Relaxed structures from a DFT study of the etch step (*N)2(*NH)SiF + H2O(g) → (*N)2SiF(OH)···*NH2 (H2O adding across the Si-N back bond (to *NH); biaxially strained by -2%) on β-Si3N4(0001) with 6.0 NH2 and 6.0 NH per nm²

They can include metastable forms, forms that only their symmetry keeps from distorting, and reference structures, such as a clean host or a free molecule. Many lattices were held, and may come from another functional. Learned potentials proposed many of the starting structures, and made any amorphous part.

A slab (1 F, 45 H, 68 N, 1 O and 45 Si atoms), relaxed in r2SCAN+rVV10 with the first 60 atoms held:
160
Lattice="12.895 0 0 -6.4475 11.1674 0 0 0 25" pbc="T T F"
H 10.689 0.957 6
H 6.722 1.333 6
H 1.932 1.432 6
H 4.241 4.679 6
H 0.274 5.056 6
H 8.379 5.155 6
H -2.206 8.402 6
H 6.722 8.778 6
H 1.932 8.877 6
H 4.455 1.829 6.36
H -0.644 2.672 6.36
H 9.083 2.945 6.359
H -1.992 5.551 6.36
H 5.803 6.394 6.36
H 2.636 6.667 6.359
H 4.455 9.273 6.36
H -0.644 10.117 6.36
H -3.812 10.39 6.359
N 8.597 0 7.197
Si 10.277 0.208 7.197
Si 7.576 1.351 7.197
Si 1.489 2.163 7.197
N -0.199 2.344 7.197
N 4.517 2.378 7.197
N 8.577 2.723 7.197
N 2.149 3.722 7.197
Si 3.829 3.931 7.197
Si 1.129 5.074 7.197
Si 7.937 5.886 7.197
N -1.931 6.1 7.197
N 6.248 6.067 7.197
N 2.13 6.446 7.197
N -4.298 7.445 7.197
Si -2.618 7.653 7.197
Si 7.576 8.796 7.197
Si 1.489 9.608 7.197
N -0.199 9.789 7.197
N 4.517 9.822 7.197
N -4.318 10.168 7.197
N 4.298 0 8.649
N 10.765 1 8.649
N 1.931 1.345 8.649
N 6.647 1.378 8.649
Si 4.958 1.559 8.649
Si -1.129 2.372 8.649
Si 9.066 3.514 8.649
N -2.149 3.723 8.649
N 4.318 4.722 8.649
N 0.199 5.101 8.649
N 8.378 5.067 8.649
Si -1.489 5.282 8.649
Si 5.319 6.094 8.649
Si 2.618 7.237 8.649
N 4.298 7.445 8.649
N -2.13 8.444 8.649
N 1.931 8.79 8.649
N 6.647 8.823 8.649
Si 4.958 9.004 8.649
Si -1.129 9.816 8.649
Si -3.829 10.959 8.649
N 8.596 0.001 10.136
Si 10.29 0.208 10.118
Si 7.571 1.365 10.115
Si 1.483 2.159 10.099
N -0.221 2.337 10.111
N 4.53 2.363 10.105
N 8.587 2.745 10.107
N 2.148 3.728 10.132
Si 3.843 3.933 10.115
Si 1.121 5.091 10.117
Si 7.93 5.872 10.117
N -1.916 6.082 10.107
N 6.226 6.059 10.106
N 2.136 6.47 10.107
N -4.299 7.444 10.137
Si -2.605 7.651 10.117
Si 7.568 8.805 10.117
Si 1.482 9.598 10.115
N -0.222 9.785 10.106
N 4.532 9.807 10.105
N -4.314 10.188 10.106
N 10.762 0.972 11.589
N 1.935 1.368 11.557
N 6.665 1.392 11.582
Si 4.967 1.568 11.573
Si -1.121 2.345 11.59
Si 9.058 3.518 11.581
N 4.316 4.699 11.585
N 0.22 5.113 11.586
N 8.364 5.08 11.585
Si -1.479 5.292 11.582
Si 5.323 6.081 11.579
Si 2.603 7.245 11.579
N -2.135 8.423 11.584
N 1.909 8.805 11.584
N 6.667 8.831 11.585
Si 4.969 9.017 11.58
Si -1.127 9.8 11.578
Si -3.845 10.959 11.577
N 4.297 -0.001 11.673
N -2.139 3.716 11.684
N 4.298 7.446 11.672
Si 1.525 2.177 13
N -0.153 2.299 13.004
N 4.49 2.407 12.977
N 8.563 2.699 12.988
N -1.949 6.132 12.984
N 6.279 6.065 12.986
N 2.111 6.428 12.989
N -0.172 9.789 12.984
N 4.499 9.849 12.989
N -4.36 10.162 12.985
Si 10.283 0.243 13.085
Si 7.544 1.344 13.068
Si 3.838 3.972 13.076
Si 1.088 5.078 13.079
Si 7.965 5.867 13.073
Si -2.613 7.693 13.076
Si 7.54 8.795 13.078
Si 1.511 9.587 13.072
N 8.59 0.001 13.237
N 2.147 3.735 13.231
N -4.302 7.453 13.249
H 4.261 1.764 13.725
H 9.327 2.67 13.665
H -0.532 2.927 13.711
H -2.337 5.486 13.671
H 2.862 6.415 13.677
H 5.922 6.739 13.663
H 4.093 9.2 13.663
H -3.676 10.237 13.734
H -0.55 10.433 13.676
F 2.062 1.359 14.296
N 10.671 1.131 14.511
N 6.561 1.281 14.497
N 4.254 4.845 14.505
N 0.116 4.973 14.496
N 8.527 5.059 14.494
N -2.178 8.571 14.501
N 6.552 8.698 14.496
N 2.071 8.783 14.497
H 6.018 2.1 14.731
H 8.207 4.12 14.681
H 5.226 5.037 14.695
H -0.534 5.71 14.721
H 1.727 7.857 14.702
H -1.196 8.712 14.689
H 5.892 9.441 14.673
H 11.621 1.179 14.858
H 10.052 0.9 15.278
H 7.073 0.952 15.307
H 3.755 4.542 15.331
H 0.582 4.604 15.314
H 8.509 5.635 15.326
H -2.668 8.255 15.328
H 7.05 8.409 15.327
H 2.078 9.371 15.32
H 0.973 0.783 15.634
O 0.296 0.672 16.318
H -6.265 10.886 16.379

A slab (1 F, 45 H, 68 N, 1 O and 45 Si atoms), relaxed in r2SCAN+rVV10 with the first 60 atoms held:
160
Lattice="12.895 0 0 -6.4475 11.1674 0 0 0 25" pbc="T T F"
H 10.689 0.957 6
H 6.722 1.333 6
H 1.932 1.432 6
H 4.241 4.679 6
H 0.274 5.056 6
H 8.379 5.155 6
H -2.206 8.402 6
H 6.722 8.778 6
H 1.932 8.877 6
H 4.455 1.829 6.36
H -0.644 2.672 6.36
H 9.083 2.945 6.359
H -1.992 5.551 6.36
H 5.803 6.394 6.36
H 2.636 6.667 6.359
H 4.455 9.273 6.36
H -0.644 10.117 6.36
H -3.812 10.39 6.359
N 8.597 0 7.197
Si 10.277 0.208 7.197
Si 7.576 1.351 7.197
Si 1.489 2.163 7.197
N -0.199 2.344 7.197
N 4.517 2.378 7.197
N 8.577 2.723 7.197
N 2.149 3.722 7.197
Si 3.829 3.931 7.197
Si 1.129 5.074 7.197
Si 7.937 5.886 7.197
N -1.931 6.1 7.197
N 6.248 6.067 7.197
N 2.13 6.446 7.197
N -4.298 7.445 7.197
Si -2.618 7.653 7.197
Si 7.576 8.796 7.197
Si 1.489 9.608 7.197
N -0.199 9.789 7.197
N 4.517 9.822 7.197
N -4.318 10.168 7.197
N 4.298 0 8.649
N 10.765 1 8.649
N 1.931 1.345 8.649
N 6.647 1.378 8.649
Si 4.958 1.559 8.649
Si -1.129 2.372 8.649
Si 9.066 3.514 8.649
N -2.149 3.723 8.649
N 4.318 4.722 8.649
N 0.199 5.101 8.649
N 8.378 5.067 8.649
Si -1.489 5.282 8.649
Si 5.319 6.094 8.649
Si 2.618 7.237 8.649
N 4.298 7.445 8.649
N -2.13 8.444 8.649
N 1.931 8.79 8.649
N 6.647 8.823 8.649
Si 4.958 9.004 8.649
Si -1.129 9.816 8.649
Si -3.829 10.959 8.649
N 8.597 0.002 10.136
Si 10.291 0.208 10.12
Si 7.571 1.365 10.116
Si 1.483 2.16 10.099
N -0.221 2.336 10.111
N 4.532 2.364 10.105
N 8.588 2.745 10.108
N 2.147 3.729 10.129
Si 3.841 3.932 10.113
Si 1.12 5.091 10.116
Si 7.933 5.873 10.116
N -1.917 6.082 10.107
N 6.228 6.059 10.104
N 2.135 6.469 10.106
N 8.595 7.445 10.136
Si -2.606 7.652 10.117
Si 7.566 8.807 10.119
Si 1.481 9.599 10.115
N -0.223 9.786 10.107
N 4.531 9.805 10.105
N -4.316 10.19 10.106
N 10.767 0.969 11.591
N 1.942 1.374 11.555
N 6.666 1.392 11.583
Si 4.968 1.569 11.574
Si -1.118 2.344 11.593
Si 9.06 3.518 11.583
N 4.312 4.7 11.581
N 0.22 5.113 11.585
N 8.367 5.081 11.585
Si -1.479 5.294 11.583
Si 5.322 6.078 11.571
Si 2.601 7.244 11.578
N -2.139 8.425 11.583
N 1.908 8.804 11.583
N 6.663 8.831 11.588
Si 4.967 9.014 11.579
Si -1.13 9.8 11.579
Si -3.846 10.961 11.577
N 4.296 0.001 11.676
N -2.138 3.717 11.687
N 4.297 7.442 11.673
Si 1.532 2.178 13.002
N -0.144 2.296 13.001
N 4.5 2.414 12.979
N 8.564 2.699 12.991
N 6.283 6.048 12.976
N -1.942 6.141 12.984
N 2.108 6.429 12.988
N -0.175 9.781 12.987
N 4.479 9.832 12.992
N -4.375 10.169 12.982
Si 10.285 0.241 13.088
Si 7.545 1.344 13.07
Si 3.839 3.974 13.073
Si 1.085 5.078 13.079
Si 7.972 5.867 13.073
Si -2.613 7.7 13.082
Si 7.54 8.795 13.084
Si 1.506 9.589 13.069
N 8.59 0.001 13.235
N 2.149 3.741 13.23
N -4.302 7.453 13.245
H 3.986 9.193 13.62
H 4.26 1.77 13.724
H 9.326 2.678 13.67
H -0.545 2.883 13.731
H -2.311 5.494 13.679
H 2.858 6.419 13.677
H 5.871 6.652 13.68
H -0.557 10.418 13.683
H -3.72 10.28 13.751
F 2.091 1.374 14.292
N 10.699 1.12 14.513
N 6.565 1.276 14.499
N 4.262 4.846 14.506
N 0.118 4.981 14.5
N 8.524 5.068 14.498
N -2.198 8.578 14.505
N 2.08 8.784 14.491
N 6.624 8.794 14.55
H 5.69 9.174 14.56
H 6.016 2.09 14.737
H 8.219 4.132 14.712
H 5.244 4.955 14.72
H -0.516 5.731 14.729
H 1.729 7.86 14.698
H -1.231 8.721 14.749
H 11.652 1.046 14.862
H 6.752 8.033 15.2
H 7.075 0.944 15.308
H 10.075 0.878 15.275
H 3.741 4.541 15.319
H 0.592 4.619 15.316
H 8.608 5.649 15.321
H -2.771 8.377 15.314
H 2.089 9.371 15.315
H 6.848 10.465 15.621
H 1.023 0.672 15.694
O 0.328 0.143 16.103

A slab (1 F, 45 H, 68 N, 1 O and 45 Si atoms), relaxed in r2SCAN+rVV10 with the first 60 atoms held:
160
Lattice="12.895 0 0 -6.4475 11.1674 0 0 0 25" pbc="T T F"
H 10.689 0.957 6
H 6.722 1.333 6
H 1.932 1.432 6
H 4.241 4.679 6
H 0.274 5.056 6
H 8.379 5.155 6
H -2.206 8.402 6
H 6.722 8.778 6
H 1.932 8.877 6
H 4.455 1.829 6.36
H -0.644 2.672 6.36
H 9.083 2.945 6.359
H -1.992 5.551 6.36
H 5.803 6.394 6.36
H 2.636 6.667 6.359
H 4.455 9.273 6.36
H -0.644 10.117 6.36
H -3.812 10.39 6.359
N 8.597 0 7.197
Si 10.277 0.208 7.197
Si 7.576 1.351 7.197
Si 1.489 2.163 7.197
N -0.199 2.344 7.197
N 4.517 2.378 7.197
N 8.577 2.723 7.197
N 2.149 3.722 7.197
Si 3.829 3.931 7.197
Si 1.129 5.074 7.197
Si 7.937 5.886 7.197
N -1.931 6.1 7.197
N 6.248 6.067 7.197
N 2.13 6.446 7.197
N -4.298 7.445 7.197
Si -2.618 7.653 7.197
Si 7.576 8.796 7.197
Si 1.489 9.608 7.197
N -0.199 9.789 7.197
N 4.517 9.822 7.197
N -4.318 10.168 7.197
N 4.298 0 8.649
N 10.765 1 8.649
N 1.931 1.345 8.649
N 6.647 1.378 8.649
Si 4.958 1.559 8.649
Si -1.129 2.372 8.649
Si 9.066 3.514 8.649
N -2.149 3.723 8.649
N 4.318 4.722 8.649
N 0.199 5.101 8.649
N 8.378 5.067 8.649
Si -1.489 5.282 8.649
Si 5.319 6.094 8.649
Si 2.618 7.237 8.649
N 4.298 7.445 8.649
N -2.13 8.444 8.649
N 1.931 8.79 8.649
N 6.647 8.823 8.649
Si 4.958 9.004 8.649
Si -1.129 9.816 8.649
Si -3.829 10.959 8.649
Si 10.302 0.199 10.117
Si 7.582 1.339 10.103
N -0.219 2.349 10.092
N 4.545 2.375 10.102
N 8.583 2.733 10.1
N 2.147 3.703 10.137
Si 3.835 3.935 10.113
Si 1.126 5.067 10.113
Si 7.924 5.883 10.111
N -1.897 6.101 10.102
N 6.222 6.059 10.106
N 2.125 6.46 10.102
N -4.295 7.447 10.13
Si -2.602 7.665 10.121
Si 7.574 8.812 10.117
Si 1.477 9.587 10.119
N -0.225 9.787 10.109
N 4.546 9.805 10.108
N -4.306 10.196 10.117
N 2.167 11.151 10.128
Si 1.485 2.129 10.16
Si -1.172 2.391 11.499
N 10.786 0.972 11.598
N 6.697 1.332 11.564
Si 5.01 1.597 11.566
Si 9.029 3.532 11.557
N 10.72 3.75 11.626
N 4.256 4.737 11.57
N 0.229 5.054 11.59
N 8.344 5.087 11.579
Si -1.467 5.308 11.566
Si 5.307 6.078 11.573
Si 2.598 7.226 11.578
N -2.14 8.435 11.592
N 1.894 8.784 11.587
N 6.671 8.811 11.582
Si 4.978 9.006 11.575
Si -1.138 9.822 11.584
Si -3.848 10.978 11.599
N 4.3 0.037 11.678
N 1.844 1.341 11.661
N 4.291 7.448 11.67
N 4.747 2.547 12.949
N -0.231 2.454 12.968
N 8.557 2.694 12.959
N 6.258 6.046 12.988
N -1.938 6.138 12.966
N 2.118 6.384 12.983
N -0.179 9.796 12.996
N 4.52 9.838 12.986
N -4.351 10.121 12.984
Si 10.274 0.207 13.085
Si 7.552 1.336 13.061
Si 3.845 3.969 13.071
Si 1.138 5.009 13.071
Si 7.942 5.862 13.067
Si -2.621 7.689 13.089
Si 7.536 8.773 13.079
Si 1.504 9.575 13.071
N 8.587 7.432 13.234
N 2.145 11.157 13.211
Si 1.573 1.993 13.313
N 2.157 3.635 13.293
H -0.415 3.34 13.474
H -0.757 1.818 13.585
H 4.517 1.904 13.696
H -2.261 5.491 13.681
H 2.869 6.391 13.674
H 5.894 6.711 13.67
H 4.136 9.187 13.67
H -0.531 10.471 13.673
H 9.059 3.031 13.769
H -3.825 10.409 13.796
F 2.936 1.224 14.013
N 6.636 1.268 14.531
N 0.102 4.92 14.456
N 4.209 4.874 14.505
N 8.479 5.034 14.505
N 6.565 8.678 14.507
N 2.082 8.773 14.484
N 10.818 0.913 14.553
N -2.131 8.352 14.597
H 5.173 5.062 14.733
H -0.494 5.702 14.686
H 1.735 7.855 14.717
H -1.201 8.741 14.658
H 5.954 9.446 14.739
O 0.806 1.428 14.766
H 6.102 2.071 14.829
H 7.898 4.276 14.839
H 11.749 0.786 14.937
H 10.304 1.627 15.046
H -2.788 8.908 15.123
H 7.144 0.852 15.301
H 1.463 1.016 15.332
H 0.53 4.505 15.274
H 3.677 4.579 15.313
H 8.669 5.682 15.26
H 7.072 8.347 15.318
H 2.173 9.366 15.298

A slab (1 F, 45 H, 68 N, 1 O and 45 Si atoms), relaxed in r2SCAN+rVV10 with the first 60 atoms held:
160
Lattice="12.895 0 0 -6.4475 11.1674 0 0 0 25" pbc="T T F"
H 10.689 0.957 6
H 6.722 1.333 6
H 1.932 1.432 6
H 4.241 4.679 6
H 0.274 5.056 6
H 8.379 5.155 6
H -2.206 8.402 6
H 6.722 8.778 6
H 1.932 8.877 6
H 4.456 1.828 6.36
H -0.644 2.672 6.36
H 9.083 2.945 6.359
H -1.992 5.551 6.36
H 5.803 6.394 6.36
H 2.636 6.667 6.359
H 4.456 9.273 6.36
H -0.644 10.117 6.36
H -3.812 10.39 6.359
N 8.597 0 7.197
Si 10.277 0.208 7.197
Si 7.576 1.351 7.197
Si 1.489 2.163 7.197
N -0.199 2.344 7.197
N 4.517 2.378 7.197
N 8.577 2.723 7.197
N 2.149 3.722 7.197
Si 3.829 3.931 7.197
Si 1.129 5.074 7.197
Si 7.937 5.886 7.197
N -1.93 6.1 7.197
N 6.248 6.067 7.197
N 2.13 6.446 7.197
N -4.298 7.445 7.197
Si -2.618 7.653 7.197
Si 7.576 8.796 7.197
Si 1.489 9.608 7.197
N -0.199 9.789 7.197
N 4.517 9.822 7.197
N -4.318 10.168 7.197
N 4.298 0 8.649
N 10.765 1 8.649
N 1.93 1.345 8.649
N 6.647 1.378 8.649
Si 4.958 1.559 8.649
Si -1.129 2.372 8.649
Si 9.066 3.514 8.649
N -2.149 3.722 8.649
N 4.318 4.722 8.649
N 0.199 5.101 8.649
N 8.378 5.067 8.649
Si -1.489 5.282 8.649
Si 5.319 6.094 8.649
Si 2.618 7.237 8.649
N 4.298 7.445 8.649
N -2.13 8.444 8.649
N 1.93 8.79 8.649
N 6.647 8.823 8.649
Si 4.958 9.004 8.649
Si -1.129 9.816 8.649
Si -3.829 10.959 8.649
Si 10.305 0.199 10.119
Si 7.583 1.34 10.104
N -0.222 2.351 10.095
N 4.544 2.374 10.102
N 8.583 2.734 10.098
N 2.145 3.702 10.14
Si 3.834 3.934 10.114
Si 1.124 5.067 10.114
Si 7.922 5.881 10.112
N -1.898 6.099 10.104
N 6.22 6.058 10.107
N 2.124 6.46 10.101
N -4.296 7.445 10.134
Si -2.603 7.662 10.119
Si 7.576 8.814 10.117
Si 1.479 9.587 10.12
N -0.223 9.789 10.108
N 4.546 9.805 10.108
N -4.304 10.194 10.114
N 2.169 11.152 10.135
Si 1.483 2.127 10.161
Si -1.171 2.391 11.505
N 10.792 0.967 11.604
N 6.698 1.338 11.567
Si 5.009 1.596 11.567
Si 9.026 3.529 11.558
N 10.717 3.749 11.629
N 4.254 4.733 11.573
N 0.227 5.062 11.593
N 8.335 5.081 11.581
Si -1.47 5.308 11.571
Si 5.305 6.074 11.574
Si 2.6 7.224 11.576
N -2.136 8.435 11.587
N 1.895 8.783 11.588
N 6.674 8.817 11.584
Si 4.98 9.001 11.572
Si -1.136 9.826 11.58
Si -3.849 10.974 11.602
N 4.299 0.037 11.674
N 1.833 1.332 11.657
N 4.291 7.445 11.662
N -0.234 2.476 12.975
N 4.747 2.543 12.95
N 8.567 2.685 12.963
N -1.952 6.133 12.976
N 6.257 6.057 12.987
N 2.13 6.376 12.98
N -0.18 9.789 12.991
N 4.514 9.828 12.98
N -4.333 10.116 12.987
Si 10.275 0.196 13.082
Si 7.551 1.33 13.064
Si 3.838 3.959 13.073
Si 1.144 5.004 13.07
Si 7.938 5.858 13.07
Si -2.621 7.696 13.074
Si 7.542 8.777 13.08
Si 1.5 9.569 13.074
N 2.146 11.151 13.23
Si 1.564 1.969 13.313
N 2.15 3.623 13.297
N 8.59 7.428 13.254
H -0.397 3.383 13.449
H -0.786 1.893 13.619
H 4.507 1.895 13.692
H 9.249 2.825 13.699
H -2.352 5.484 13.652
H 2.887 6.373 13.664
H 5.894 6.724 13.668
H 4.138 9.176 13.668
H -3.662 10.218 13.741
H -0.559 10.428 13.688
F 2.935 1.242 14.02
N 10.795 0.974 14.528
N 6.632 1.268 14.529
N 0.107 4.929 14.451
N 4.21 4.868 14.504
N 8.49 5.024 14.493
N -2.184 8.548 14.513
N 6.556 8.684 14.502
N 2.067 8.757 14.486
H -0.533 5.685 14.643
O 0.775 1.305 14.705
H 8.041 4.146 14.711
H 5.179 5.046 14.72
H 1.742 7.825 14.691
H -1.204 8.693 14.707
H 5.961 9.475 14.708
H 6.094 2.066 14.829
H 11.709 0.82 14.946
H 1.423 0.814 15.217
H 10.117 1.305 15.196
H 7.11 0.824 15.301
H 0.518 4.53 15.284
H 3.693 4.555 15.316
H 8.491 5.631 15.305
H -2.683 8.236 15.335
H 7.089 8.415 15.32
H 2.133 9.333 15.314
